Relaxed crystal structures

K2Ta2WO9 (P4mm), relaxed in r2SCAN:
{"group": "P4mm", "cell": {"a": 3.906, "c": 12.062}, "sites": [["O", "1b", 0.5, 0.5, 0], ["W", "1b", 0.5, 0.5, 0.1571], ["O", "2c", 0.5, 0, 0.157], ["O", "1b", 0.5, 0.5, 0.3111], ["K", "1a", 0, 0, 0.325], ["Ta", "1b", 0.5, 0.5, 0.5023], ["O", "2c", 0.5, 0, 0.4842], ["O", "1b", 0.5, 0.5, 0.6556], ["K", "1a", 0, 0, 0.6694], ["Ta", "1b", 0.5, 0.5, 0.8425], ["O", "2c", 0.5, 0, 0.824]]}

K3Ta2W2O12 (P4/mmm), relaxed in r2SCAN:
{"group": "P4/mmm", "cell": {"a": 3.923, "c": 15.736}, "sites": [["O", "1c", 0.5, 0.5, 0], ["W", "2h", 0.5, 0.5, 0.1193], ["O", "4i", 0, 0.5, 0.1218], ["O", "2h", 0.5, 0.5, 0.2446], ["K", "2g", 0, 0, 0.2441], ["Ta", "2h", 0.5, 0.5, 0.3727], ["O", "4i", 0, 0.5, 0.3722], ["O", "1d", 0.5, 0.5, 0.5], ["K", "1b", 0, 0, 0.5]]}

K3Os2Ta2O13 (I4/mmm), relaxed in r2SCAN:
{"group": "I4/mmm", "cell": {"a": 3.904, "c": 32.405}, "sites": [["O", "2a", 0, 0, 0], ["K", "2b", 0, 0, 0.5], ["Ta", "4e", 0, 0, 0.062], ["O", "8g", 0, 0.5, 0.0621], ["O", "4e", 0, 0, 0.1239], ["K", "4e", 0, 0, 0.3753], ["Os", "4e", 0, 0, 0.1859], ["O", "8g", 0, 0.5, 0.1824], ["O", "4e", 0, 0, 0.2388]]}

K3Ta2Mo2O12 (P4mm), relaxed in r2SCAN:
{"group": "P4mm", "cell": {"a": 3.922, "c": 15.755}, "sites": [["O", "1b", 0.5, 0.5, 0], ["Mo", "1b", 0.5, 0.5, 0.1161], ["O", "2c", 0.5, 0, 0.1207], ["O", "1b", 0.5, 0.5, 0.2454], ["K", "1a", 0, 0, 0.2415], ["Ta", "1b", 0.5, 0.5, 0.3694], ["O", "2c", 0.5, 0, 0.373], ["O", "1b", 0.5, 0.5, 0.5008], ["K", "1a", 0, 0, 0.4986], ["Ta", "1b", 0.5, 0.5, 0.6246], ["O", "2c", 0.5, 0, 0.6288], ["O", "1b", 0.5, 0.5, 0.7561], ["K", "1a", 0, 0, 0.7557], ["Mo", "1b", 0.5, 0.5, 0.8786], ["O", "2c", 0.5, 0, 0.8781]]}

K2CaTa2O7 (I4/mmm), relaxed in r2SCAN:
{"group": "I4/mmm", "cell": {"a": 3.958, "c": 21.666}, "sites": [["Ca", "2b", 0, 0, 0.5], ["K", "4e", 0, 0, 0.3068], ["Ta", "4e", 0, 0, 0.0952], ["O", "2a", 0, 0, 0], ["O", "8g", 0, 0.5, 0.0851], ["O", "4e", 0, 0, 0.181]]}
